Relaxed structures from a DFT study of the Si-rich antiphase boundary on (0 0 1) with displacement vector 1/3[0 0 1] in C11b MoSi2

They can include metastable forms and reference structures, such as a clean host or a free molecule. Learned potentials proposed many of the starting structures, and made any amorphous part.

The faulted cell (Mo10Si24), relaxed in r2SCAN:
34
Lattice="3.2018 0 -0.0001 0 3.2018 -0.0002 -0.0013 -0.0022 43.8518" pbc="T T T"
Mo 0 0 0
Si 1.601 1.601 1.286
Si 0 0 2.614
Mo 1.601 1.601 3.915
Si 0 0 5.189
Si 1.601 1.601 6.497
Mo 0 0 7.84
Si 1.601 1.601 9.025
Si 0 3.201 10.476
Si 1.6 1.6 11.449
Si 3.2 3.2 12.901
Mo 1.6 1.599 14.086
Si 3.201 3.199 15.429
Si 1.6 1.599 16.737
Mo 3.2 3.2 18.01
Si 1.6 1.599 19.312
Si 3.201 3.2 20.64
Mo 1.6 1.599 21.926
Si 3.201 3.2 23.212
Si 1.6 1.599 24.54
Mo 3.201 3.2 25.841
Si 1.6 1.599 27.115
Si 3.201 3.2 28.423
Mo 1.6 1.599 29.766
Si -0.001 3.2 30.95
Si 1.599 1.598 32.402
Si 3.2 3.199 33.375
Si 1.598 1.597 34.827
Mo 3.199 3.197 36.011
Si 1.598 1.596 37.355
Si 3.199 3.197 38.663
Mo 1.598 1.596 39.936
Si 3.199 3.197 41.238
Si 1.598 1.597 42.566
